Relaxed surfaces of Fe13Ga3 (Pm-3m)

Miller indices refer to the conventional cell with roughly a = 5.8 Å. A slab's termination, or an adsorbate's site, needn't be the most stable one. Unless it was free, the lattice is the bulk crystal's, which may come from another functional.

A (100) slab (26 Fe and 6 Ga atoms, net moment 64.2 μB), relaxed in RPBE with the first 16 atoms held:
32
Lattice="5.8381 0 0 0 5.8381 0 0 0 24.3213" pbc="T T F"
Fe 0 0 5.938
Ga 2.919 0 5.876
Ga 0 2.919 5.876
Fe 2.919 2.919 5.961
Fe 1.434 1.434 7.28
Fe 4.404 1.434 7.28
Fe 1.434 4.404 7.28
Fe 4.404 4.404 7.28
Fe 0 0 8.739
Fe 2.919 0 8.739
Fe 0 2.919 8.739
Ga 2.919 2.919 8.739
Fe 1.424 1.424 10.163
Fe 4.414 1.424 10.163
Fe 1.424 4.414 10.163
Fe 4.414 4.414 10.163
Ga 2.919 0 11.647
Ga 0 2.919 11.647
Fe 2.919 2.919 11.643
Fe 0 0 11.668
Fe 1.462 1.462 13.145
Fe 4.376 1.462 13.145
Fe 1.462 4.376 13.145
Fe 4.376 4.376 13.145
Fe 0 0 14.493
Fe 2.919 0 14.584
Fe 0 2.919 14.584
Ga 2.919 2.919 14.723
Fe 1.311 1.311 16.019
Fe 4.527 1.311 16.019
Fe 1.311 4.527 16.019
Fe 4.527 4.527 16.019

A (100) slab with H added as an adsorbate (52 Fe, 12 Ga and 1 H atoms, net moment 128.7 μB), relaxed in RPBE with the first 32 atoms held:
65
Lattice="5.8381 5.8381 0 -5.8381 5.8381 0 0 0 24.3213" pbc="T T F"
Fe 0 0 5.938
Ga 0 2.919 5.876
Ga -2.919 5.838 5.876
Fe 0 5.838 5.938
Ga 2.919 5.838 5.876
Ga 0 8.757 5.876
Fe -2.919 2.919 5.961
Fe 2.919 2.919 5.961
Fe -1.434 1.434 7.28
Fe 1.434 1.434 7.28
Fe -4.404 4.404 7.28
Fe -1.434 4.404 7.28
Fe 1.434 4.404 7.28
Fe 4.404 4.404 7.28
Fe -1.434 7.272 7.28
Fe 1.434 7.272 7.28
Fe 0 0 8.739
Ga -2.919 2.919 8.739
Fe 0 2.919 8.739
Ga 2.919 2.919 8.739
Fe -2.919 5.838 8.739
Fe 0 5.838 8.739
Fe 2.919 5.838 8.739
Fe 0 8.757 8.739
Fe -1.424 1.424 10.163
Fe 1.424 1.424 10.163
Fe -4.414 4.414 10.163
Fe -1.424 4.414 10.163
Fe 1.424 4.414 10.163
Fe 4.414 4.414 10.163
Fe -1.424 7.262 10.163
Fe 1.424 7.262 10.163
Fe -2.919 2.925 11.641
Ga 0 2.919 11.65
Ga -2.919 5.838 11.648
Ga 2.919 5.838 11.645
Fe -2.919 8.751 11.641
Ga 0 8.757 11.65
Fe -0.001 0 11.667
Fe 0.001 5.838 11.667
Fe -1.468 1.468 13.138
Fe -4.375 4.381 13.148
Fe -1.463 4.381 13.148
Fe 1.468 4.37 13.138
Fe 4.37 4.37 13.138
Fe -4.375 7.295 13.148
Fe -1.463 7.295 13.148
Fe 1.468 7.306 13.138
Fe 0.018 5.838 14.486
Fe 5.82 5.838 14.486
Fe 0 2.919 14.589
Fe -2.919 5.838 14.61
Fe 2.919 5.838 14.576
Fe 0 8.757 14.589
Ga -2.919 2.921 14.724
Ga -2.919 8.755 14.724
Fe 1.276 1.312 16.025
Fe -1.276 4.526 16.025
Fe 1.32 4.524 16.03
Fe 4.518 4.524 16.03
Fe -1.276 7.15 16.025
Fe 1.32 7.153 16.03
Fe 4.518 7.153 16.03
Fe 1.276 10.365 16.025
H -2.919 5.838 16.365

A (100) slab with H added as an adsorbate (52 Fe, 12 Ga and 1 H atoms, net moment 128.8 μB), relaxed in RPBE with the first 32 atoms held:
65
Lattice="5.8381 5.8381 0 -5.8381 5.8381 0 0 0 24.3213" pbc="T T F"
Fe 0 0 5.938
Ga 0 2.919 5.876
Ga -2.919 5.838 5.876
Fe 0 5.838 5.938
Ga 2.919 5.838 5.876
Ga 0 8.757 5.876
Fe -2.919 2.919 5.961
Fe 2.919 2.919 5.961
Fe -1.434 1.434 7.28
Fe 1.434 1.434 7.28
Fe -4.404 4.404 7.28
Fe -1.434 4.404 7.28
Fe 1.434 4.404 7.28
Fe 4.404 4.404 7.28
Fe -1.434 7.272 7.28
Fe 1.434 7.272 7.28
Fe 0 0 8.739
Ga -2.919 2.919 8.739
Fe 0 2.919 8.739
Ga 2.919 2.919 8.739
Fe -2.919 5.838 8.739
Fe 0 5.838 8.739
Fe 2.919 5.838 8.739
Fe 0 8.757 8.739
Fe -1.424 1.424 10.163
Fe 1.424 1.424 10.163
Fe -4.414 4.414 10.163
Fe -1.424 4.414 10.163
Fe 1.424 4.414 10.163
Fe 4.414 4.414 10.163
Fe -1.424 7.262 10.163
Fe 1.424 7.262 10.163
Ga -0.001 2.917 11.648
Fe 2.92 2.923 11.645
Ga -2.921 5.838 11.649
Ga 2.919 5.838 11.648
Ga -0.001 8.76 11.648
Fe 2.92 8.754 11.645
Fe -5.835 5.838 11.666
Fe -0.002 5.838 11.667
Fe -1.467 4.373 13.143
Fe 1.457 4.373 13.145
Fe -1.467 7.303 13.143
Fe 1.457 7.304 13.145
Fe 1.469 1.47 13.152
Fe -4.369 4.368 13.152
Fe 4.376 4.381 13.151
Fe 4.376 7.295 13.151
Fe -5.826 5.838 14.491
Fe -0.01 5.838 14.493
Fe -0.008 2.915 14.586
Fe -2.917 5.838 14.589
Fe 2.902 5.838 14.579
Fe -0.008 8.761 14.586
Ga 2.934 2.939 14.734
Ga 2.934 8.737 14.734
Fe 1.32 1.327 16.02
Fe -1.314 4.518 16.027
Fe 1.293 4.532 16.025
Fe 1.293 7.144 16.025
Fe -1.314 7.158 16.027
Fe 1.32 10.349 16.02
Fe 4.517 4.563 16.07
Fe 4.517 7.113 16.07
H 4.607 5.838 17.22

A (100) slab with H added as an adsorbate (52 Fe, 12 Ga and 1 H atoms, net moment 129.1 μB), relaxed in RPBE with the first 32 atoms held:
65
Lattice="5.8381 5.8381 0 -5.8381 5.8381 0 0 0 24.3213" pbc="T T F"
Fe 0 0 5.938
Ga 0 2.919 5.876
Ga -2.919 5.838 5.876
Fe 0 5.838 5.938
Ga 2.919 5.838 5.876
Ga 0 8.757 5.876
Fe -2.919 2.919 5.961
Fe 2.919 2.919 5.961
Fe -1.434 1.434 7.28
Fe 1.434 1.434 7.28
Fe -4.404 4.404 7.28
Fe -1.434 4.404 7.28
Fe 1.434 4.404 7.28
Fe 4.404 4.404 7.28
Fe -1.434 7.272 7.28
Fe 1.434 7.272 7.28
Fe 0 0 8.739
Ga -2.919 2.919 8.739
Fe 0 2.919 8.739
Ga 2.919 2.919 8.739
Fe -2.919 5.838 8.739
Fe 0 5.838 8.739
Fe 2.919 5.838 8.739
Fe 0 8.757 8.739
Fe -1.424 1.424 10.163
Fe 1.424 1.424 10.163
Fe -4.414 4.414 10.163
Fe -1.424 4.414 10.163
Fe 1.424 4.414 10.163
Fe 4.414 4.414 10.163
Fe -1.424 7.262 10.163
Fe 1.424 7.262 10.163
Fe -2.919 2.919 11.639
Ga 0 2.918 11.648
Fe 2.919 2.919 11.639
Ga -2.92 5.838 11.648
Ga 2.92 5.838 11.648
Ga 0 8.758 11.648
Fe 0 0 11.666
Fe 0 5.838 11.669
Fe -1.471 4.368 13.148
Fe 1.471 4.368 13.149
Fe -1.471 7.309 13.149
Fe 1.471 7.309 13.149
Fe -1.476 1.476 13.151
Fe 1.476 1.476 13.151
Fe -4.362 4.362 13.151
Fe 4.362 4.362 13.15
Fe 0 0 14.454
Fe 0 5.838 14.488
Fe 0 2.921 14.589
Fe -2.917 5.838 14.589
Fe 2.917 5.838 14.589
Fe 0 8.755 14.589
Ga -2.919 2.919 14.776
Ga 2.92 2.92 14.776
Fe -1.3 4.538 16.037
Fe 1.3 4.537 16.037
Fe -1.301 7.138 16.037
Fe 1.3 7.138 16.036
Fe -1.283 1.284 16.061
Fe 1.284 1.284 16.061
Fe -4.554 4.555 16.061
Fe 4.555 4.555 16.061
H 0.001 0.001 16.806

A (100) slab with S added as an adsorbate (52 Fe, 12 Ga and 1 S atoms, net moment 127.8 μB), relaxed in RPBE with the first 32 atoms held:
65
Lattice="5.8381 5.8381 0 -5.8381 5.8381 0 0 0 24.3213" pbc="T T F"
Fe 0 0 5.938
Ga 0 2.919 5.876
Ga -2.919 5.838 5.876
Fe 0 5.838 5.938
Ga 2.919 5.838 5.876
Ga 0 8.757 5.876
Fe -2.919 2.919 5.961
Fe 2.919 2.919 5.961
Fe -1.434 1.434 7.28
Fe 1.434 1.434 7.28
Fe -4.404 4.404 7.28
Fe -1.434 4.404 7.28
Fe 1.434 4.404 7.28
Fe 4.404 4.404 7.28
Fe -1.434 7.272 7.28
Fe 1.434 7.272 7.28
Fe 0 0 8.739
Ga -2.919 2.919 8.739
Fe 0 2.919 8.739
Ga 2.919 2.919 8.739
Fe -2.919 5.838 8.739
Fe 0 5.838 8.739
Fe 2.919 5.838 8.739
Fe 0 8.757 8.739
Fe -1.424 1.424 10.163
Fe 1.424 1.424 10.163
Fe -4.414 4.414 10.163
Fe -1.424 4.414 10.163
Fe 1.424 4.414 10.163
Fe 4.414 4.414 10.163
Fe -1.424 7.262 10.163
Fe 1.424 7.262 10.163
Ga 0 2.919 11.639
Ga 0 8.757 11.642
Fe 0 0.008 11.669
Ga -2.919 5.838 11.653
Fe 0 5.831 11.669
Ga 2.919 5.838 11.653
Fe -2.91 8.757 11.652
Fe 2.91 8.757 11.652
Fe -1.455 1.464 13.143
Fe 1.455 1.464 13.143
Fe -1.455 4.374 13.143
Fe 1.455 4.374 13.143
Fe -1.437 7.288 13.144
Fe 1.437 7.288 13.144
Fe -1.437 10.226 13.144
Fe 1.437 10.226 13.144
Fe 0 0.017 14.53
Fe 0 5.821 14.53
Fe 0 2.919 14.57
Fe -2.919 5.838 14.572
Fe 2.919 5.838 14.572
Fe 0 8.757 14.602
Ga -2.898 8.757 14.671
Ga 2.898 8.757 14.671
Fe -4.483 4.532 16.026
Fe 4.483 4.532 16.026
Fe -1.355 7.144 16.026
Fe 1.355 7.144 16.026
Fe -1.419 4.548 16.05
Fe 1.419 4.548 16.05
Fe -4.419 7.129 16.05
Fe 4.419 7.129 16.05
S 0 2.919 17.06

A (100) slab with S added as an adsorbate (52 Fe, 12 Ga and 1 S atoms, net moment 128 μB), relaxed in RPBE with the first 32 atoms held:
65
Lattice="5.8381 5.8381 0 -5.8381 5.8381 0 0 0 24.3213" pbc="T T F"
Fe 0 0 5.938
Ga 0 2.919 5.876
Ga -2.919 5.838 5.876
Fe 0 5.838 5.938
Ga 2.919 5.838 5.876
Ga 0 8.757 5.876
Fe -2.919 2.919 5.961
Fe 2.919 2.919 5.961
Fe -1.434 1.434 7.28
Fe 1.434 1.434 7.28
Fe -4.404 4.404 7.28
Fe -1.434 4.404 7.28
Fe 1.434 4.404 7.28
Fe 4.404 4.404 7.28
Fe -1.434 7.272 7.28
Fe 1.434 7.272 7.28
Fe 0 0 8.739
Ga -2.919 2.919 8.739
Fe 0 2.919 8.739
Ga 2.919 2.919 8.739
Fe -2.919 5.838 8.739
Fe 0 5.838 8.739
Fe 2.919 5.838 8.739
Fe 0 8.757 8.739
Fe -1.424 1.424 10.163
Fe 1.424 1.424 10.163
Fe -4.414 4.414 10.163
Fe -1.424 4.414 10.163
Fe 1.424 4.414 10.163
Fe 4.414 4.414 10.163
Fe -1.424 7.262 10.163
Fe 1.424 7.262 10.163
Fe -2.919 2.919 11.645
Ga 0 2.915 11.648
Fe 2.919 2.919 11.645
Ga -2.923 5.838 11.648
Ga 2.923 5.838 11.648
Ga 0 8.761 11.648
Fe 0 0 11.667
Fe 0 5.838 11.665
Fe -1.464 1.464 13.148
Fe 1.464 1.464 13.148
Fe -4.374 4.374 13.148
Fe -1.46 4.378 13.137
Fe 1.46 4.378 13.137
Fe 4.374 4.374 13.148
Fe -1.46 7.298 13.137
Fe 1.46 7.298 13.137
Fe 0 0 14.468
Fe 0 5.838 14.485
Fe 0 2.923 14.574
Fe -2.915 5.838 14.574
Fe 2.915 5.838 14.574
Fe 0 8.753 14.574
Ga -2.919 2.919 14.713
Ga 2.919 2.919 14.713
Fe -1.331 1.331 16.034
Fe 1.331 1.331 16.034
Fe -4.507 4.507 16.034
Fe -1.308 4.53 16.013
Fe 1.308 4.53 16.013
Fe 4.507 4.507 16.034
Fe -1.308 7.146 16.013
Fe 1.308 7.146 16.013
S 0 0 17.446

A (100) slab (52 Fe and 12 Ga atoms, net moment 129 μB), relaxed in RPBE with the first 32 atoms held:
64
Lattice="5.8381 5.8381 0 -5.8381 5.8381 0 0 0 24.3213" pbc="T T F"
Fe 0 0 5.938
Ga 0 2.919 5.876
Ga -2.919 5.838 5.876
Fe 0 5.838 5.938
Ga 2.919 5.838 5.876
Ga 0 8.757 5.876
Fe -2.919 2.919 5.961
Fe 2.919 2.919 5.961
Fe -1.434 1.434 7.28
Fe 1.434 1.434 7.28
Fe -4.404 4.404 7.28
Fe -1.434 4.404 7.28
Fe 1.434 4.404 7.28
Fe 4.404 4.404 7.28
Fe -1.434 7.272 7.28
Fe 1.434 7.272 7.28
Fe 0 0 8.739
Ga -2.919 2.919 8.739
Fe 0 2.919 8.739
Ga 2.919 2.919 8.739
Fe -2.919 5.838 8.739
Fe 0 5.838 8.739
Fe 2.919 5.838 8.739
Fe 0 8.757 8.739
Fe -1.424 1.424 10.163
Fe 1.424 1.424 10.163
Fe -4.414 4.414 10.163
Fe -1.424 4.414 10.163
Fe 1.424 4.414 10.163
Fe 4.414 4.414 10.163
Fe -1.424 7.262 10.163
Fe 1.424 7.262 10.163
Fe -2.919 2.919 11.645
Ga 0 2.919 11.649
Fe 2.919 2.919 11.645
Ga -2.919 5.838 11.649
Ga 2.919 5.838 11.649
Ga 0 8.757 11.649
Fe 0 0 11.67
Fe 0 5.838 11.67
Fe -1.463 1.464 13.148
Fe 1.463 1.464 13.148
Fe -4.375 4.375 13.148
Fe -1.463 4.374 13.148
Fe 1.463 4.374 13.148
Fe 4.375 4.375 13.148
Fe -1.463 7.301 13.148
Fe 1.463 7.301 13.148
Fe 0 0 14.497
Fe 0 5.838 14.497
Fe 0 2.919 14.592
Fe -2.919 5.838 14.588
Fe 2.919 5.838 14.588
Fe 0 8.757 14.59
Ga -2.919 2.919 14.73
Ga 2.919 2.919 14.73
Fe -4.527 4.528 16.028
Fe -1.311 4.529 16.028
Fe 1.311 4.529 16.028
Fe 4.527 4.528 16.028
Fe -4.527 7.147 16.028
Fe -1.311 7.148 16.028
Fe 1.311 7.148 16.028
Fe 4.527 7.147 16.028
